Relaxed structures from a DFT study of CH3CHOH adsorbed on Rh(111)

They can include metastable forms and reference structures, such as a clean host or a free molecule. Learned potentials proposed many of the starting structures, and made any amorphous part.

A slab (C2H5ORh64), relaxed in rev-vdW-DF2 with the first 32 atoms held:
72
Lattice="10.7803 0 0 -5.3901 9.336 0 0 0 25" pbc="T T F"
Rh 0 1.556 6
Rh 2.695 1.556 6
Rh 5.39 1.556 6
Rh 8.085 1.556 6
Rh -1.347 3.89 6
Rh 1.347 3.89 6
Rh 4.043 3.89 6
Rh 6.738 3.89 6
Rh -2.695 6.224 6
Rh 0 6.224 6
Rh 2.695 6.224 6
Rh 5.39 6.224 6
Rh -4.043 8.558 6
Rh -1.348 8.558 6
Rh 1.348 8.558 6
Rh 4.043 8.558 6
Rh 1.347 0.778 8.2
Rh 4.043 0.778 8.2
Rh 6.738 0.778 8.2
Rh 9.433 0.778 8.2
Rh 0 3.112 8.2
Rh 2.695 3.112 8.2
Rh 5.39 3.112 8.2
Rh 8.085 3.112 8.2
Rh -1.347 5.446 8.2
Rh 1.347 5.446 8.2
Rh 4.043 5.446 8.2
Rh 6.738 5.446 8.2
Rh -2.695 7.78 8.2
Rh 0 7.78 8.2
Rh 2.695 7.78 8.2
Rh 5.39 7.78 8.2
Rh 2.689 0.003 10.362
Rh 5.39 0.009 10.365
Rh 8.081 0.007 10.369
Rh 10.774 0.002 10.366
Rh 1.339 2.339 10.365
Rh 4.04 2.337 10.359
Rh 6.731 2.348 10.375
Rh 9.422 2.341 10.366
Rh -0.012 4.673 10.366
Rh 2.692 4.673 10.363
Rh 5.39 4.664 10.374
Rh 8.066 4.665 10.373
Rh -1.355 7.005 10.358
Rh 1.349 7.008 10.363
Rh 4.057 6.993 10.401
Rh 6.728 6.998 10.376
Rh -0.009 1.562 12.532
Rh 2.684 1.558 12.529
Rh 5.38 1.567 12.526
Rh 8.073 1.575 12.534
Rh -1.351 3.895 12.531
Rh 1.33 3.897 12.53
Rh 4 3.881 12.513
Rh -2.669 6.247 12.511
Rh -0.006 6.236 12.529
Rh 2.667 6.234 12.533
Rh -4.045 8.577 12.528
Rh -1.35 8.571 12.533
Rh 1.339 8.57 12.532
Rh 4.027 8.582 12.534
Rh 5.376 6.229 12.589
Rh 6.722 3.922 12.68
C 6.35 4.403 14.668
O 5.783 5.752 14.728
H 6.52 6.384 14.883
H 5.514 3.751 14.967
H -2.412 4.933 15.286
H 7.911 3.242 15.58
C 7.537 4.276 15.593
H 7.245 4.528 16.629

A slab (C2H5ORh64), relaxed in rev-vdW-DF2 with the first 32 atoms held:
72
Lattice="10.7803 0 0 -5.3901 9.336 0 0 0 25" pbc="T T F"
Rh 0 1.556 6
Rh 2.695 1.556 6
Rh 5.39 1.556 6
Rh 8.085 1.556 6
Rh -1.347 3.89 6
Rh 1.347 3.89 6
Rh 4.043 3.89 6
Rh 6.738 3.89 6
Rh -2.695 6.224 6
Rh 0 6.224 6
Rh 2.695 6.224 6
Rh 5.39 6.224 6
Rh -4.043 8.558 6
Rh -1.348 8.558 6
Rh 1.348 8.558 6
Rh 4.043 8.558 6
Rh 1.347 0.778 8.2
Rh 4.043 0.778 8.2
Rh 6.738 0.778 8.2
Rh 9.433 0.778 8.2
Rh 0 3.112 8.2
Rh 2.695 3.112 8.2
Rh 5.39 3.112 8.2
Rh 8.085 3.112 8.2
Rh -1.347 5.446 8.2
Rh 1.347 5.446 8.2
Rh 4.043 5.446 8.2
Rh 6.738 5.446 8.2
Rh -2.695 7.78 8.2
Rh 0 7.78 8.2
Rh 2.695 7.78 8.2
Rh 5.39 7.78 8.2
Rh 2.693 0.004 10.36
Rh 5.385 0.016 10.375
Rh 8.075 0.007 10.366
Rh 10.772 0.005 10.365
Rh 1.347 2.338 10.365
Rh 4.043 2.33 10.373
Rh 6.72 2.331 10.373
Rh 9.421 2.339 10.366
Rh 0.001 4.674 10.363
Rh 2.71 4.658 10.402
Rh 5.382 4.663 10.375
Rh 8.079 4.67 10.356
Rh -1.348 7.012 10.365
Rh 1.344 7.009 10.37
Rh 4.036 7.003 10.366
Rh 6.731 7.005 10.361
Rh 2.653 1.55 12.517
Rh -0.019 1.562 12.53
Rh 8.08 1.561 12.534
Rh -1.354 3.902 12.529
Rh 1.318 3.901 12.534
Rh 6.765 3.912 12.508
Rh -2.698 6.235 12.532
Rh -0.009 6.234 12.532
Rh 2.679 6.247 12.534
Rh 5.388 6.241 12.528
Rh -4.056 8.557 12.526
Rh -1.355 8.563 12.521
Rh 1.338 8.578 12.535
Rh 4.034 8.564 12.532
Rh 4.027 3.896 12.59
Rh 5.366 1.587 12.682
C 5.054 2.087 14.676
O 4.48 3.438 14.734
H 5.217 4.084 14.818
H 3.102 1.196 15.029
H 6.066 2.127 15.112
H 4.491 0.137 15.397
C 4.129 1.174 15.441
H 4.071 1.489 16.499

A slab (C2H5ORh64), relaxed in rev-vdW-DF2 with the first 32 atoms held:
72
Lattice="10.7803 0 0 -5.3901 9.336 0 0 0 25" pbc="T T F"
Rh 0 1.556 6
Rh 2.695 1.556 6
Rh 5.39 1.556 6
Rh 8.085 1.556 6
Rh -1.347 3.89 6
Rh 1.347 3.89 6
Rh 4.043 3.89 6
Rh 6.738 3.89 6
Rh -2.695 6.224 6
Rh 0 6.224 6
Rh 2.695 6.224 6
Rh 5.39 6.224 6
Rh -4.043 8.558 6
Rh -1.348 8.558 6
Rh 1.348 8.558 6
Rh 4.043 8.558 6
Rh 1.347 0.778 8.2
Rh 4.043 0.778 8.2
Rh 6.738 0.778 8.2
Rh 9.433 0.778 8.2
Rh 0 3.112 8.2
Rh 2.695 3.112 8.2
Rh 5.39 3.112 8.2
Rh 8.085 3.112 8.2
Rh -1.347 5.446 8.2
Rh 1.347 5.446 8.2
Rh 4.043 5.446 8.2
Rh 6.738 5.446 8.2
Rh -2.695 7.78 8.2
Rh 0 7.78 8.2
Rh 2.695 7.78 8.2
Rh 5.39 7.78 8.2
Rh -0.007 0.021 10.376
Rh 2.684 0.006 10.365
Rh 5.385 0.005 10.366
Rh 8.084 0.013 10.38
Rh -1.346 2.339 10.372
Rh 1.331 2.333 10.376
Rh 4.033 2.335 10.369
Rh 6.749 2.329 10.396
Rh -0.001 4.669 10.355
Rh 2.687 4.664 10.364
Rh 5.383 4.665 10.36
Rh 8.078 4.668 10.361
Rh -1.355 7.007 10.365
Rh 1.342 7.008 10.363
Rh 4.037 7.011 10.364
Rh 6.728 7.011 10.366
Rh 2.674 1.558 12.535
Rh 5.363 1.558 12.534
Rh -1.357 3.935 12.508
Rh 1.33 3.894 12.528
Rh 4.031 3.891 12.532
Rh 6.72 3.907 12.533
Rh -2.708 6.232 12.532
Rh -0.006 6.232 12.53
Rh 2.683 6.217 12.532
Rh 5.381 6.219 12.526
Rh 4.035 8.525 12.518
Rh -4.042 8.556 12.529
Rh -1.357 8.562 12.531
Rh 1.33 8.551 12.526
Rh 8.08 1.558 12.588
Rh -0.035 1.551 12.686
C -0.634 1.529 14.678
O 8.693 1.728 14.735
H 8.517 2.694 14.801
H 4.519 8.732 15.02
H -0.15 2.416 15.119
H 0.748 0.043 15.4
C 10.452 0.264 15.439
H 10.146 0.37 16.496
